Relaxed point defects in Y4CoGa12 (Im-3m)

Each is one defect in a periodic cell, named by the atoms that it adds and removes. Nearby atoms may have rearranged, and its site needn't be the most stable one. Unless it was free, the lattice is the bulk crystal's, which may come from another functional.

One interstitial Cl atom (ClCo4Ga48Y16), relaxed in r2SCAN with the lattice free:
69
Lattice="8.533 8.533 0.0001 -8.533 0.0001 -8.6867 -17.066 17.0662 -17.3732" pbc="T T T"
Ga -21.321 17.057 -23.803
Y -19.208 19.205 -23.845
Ga -17.061 21.317 -23.803
Y -14.875 23.404 -23.816
Ga -19.168 17.034 -21.675
Ga -17.038 19.164 -21.675
Ga -15.195 21.317 -21.661
Ga -12.788 23.724 -21.661
Ga -12.788 21.317 -20.023
Ga -17.054 17.05 -19.794
Ga -17.054 12.784 -19.484
Ga -12.788 17.05 -19.484
Y -14.95 19.154 -19.44
Y -10.625 19.154 -19.44
Y -10.625 23.48 -19.44
Ga -12.788 21.317 -17.666
Ga -14.999 12.784 -17.361
Ga -12.788 14.995 -17.361
Ga -16.967 10.886 -17.315
Ga -16.967 14.681 -17.315
Ga -14.685 16.963 -17.315
Ga -10.89 16.963 -17.315
Co -8.521 17.05 -17.33
Ga -12.788 18.734 -17.316
Ga -10.204 21.317 -17.316
Ga -12.788 12.784 -15.814
Y -6.367 14.896 -15.158
Ga -12.788 8.51 -15.116
Y -10.7 10.696 -15.129
Ga -8.514 12.784 -15.116
Y -10.7 14.871 -15.129
Y -6.342 19.229 -15.129
Ga -8.521 17.05 -14.88
Co -12.788 12.784 -13.517
Ga -10.635 8.533 -12.989
Ga -8.537 10.631 -12.988
Ga -10.38 12.784 -12.975
Ga -8.537 14.936 -12.988
Ga -6.407 17.066 -12.988
Ga -4.255 18.91 -12.975
Ga -6.743 12.784 -12.903
Ga -4.255 15.272 -12.903
Co -4.255 12.784 -12.69
Ga -8.521 8.517 -11.107
Y -6.371 10.667 -10.854
Y -2.138 10.667 -10.854
Y -6.371 14.901 -10.854
Y -2.138 14.901 -10.854
Ga -8.521 4.251 -10.797
Y -6.417 6.414 -10.753
Ga -4.255 8.517 -10.797
Ga -4.255 12.784 -10.335
Ga -4.255 10.572 -8.674
Ga -2.043 12.784 -8.674
Ga -6.838 4.251 -8.63
Ga -4.255 6.834 -8.63
Co 0.012 8.517 -8.643
Ga -6.152 8.605 -8.628
Ga -2.357 8.605 -8.628
Ga -0.076 10.886 -8.628
Ga -0.076 14.681 -8.628
Y -2.142 6.363 -6.471
Y 2.166 10.671 -6.471
Cl -4.255 4.251 -6.204
Ga 0.012 8.517 -6.193
Ga 0.028 6.403 -4.302
Ga 2.126 8.501 -4.302
Ga -1.767 4.251 -4.216
Ga 4.278 10.296 -4.216
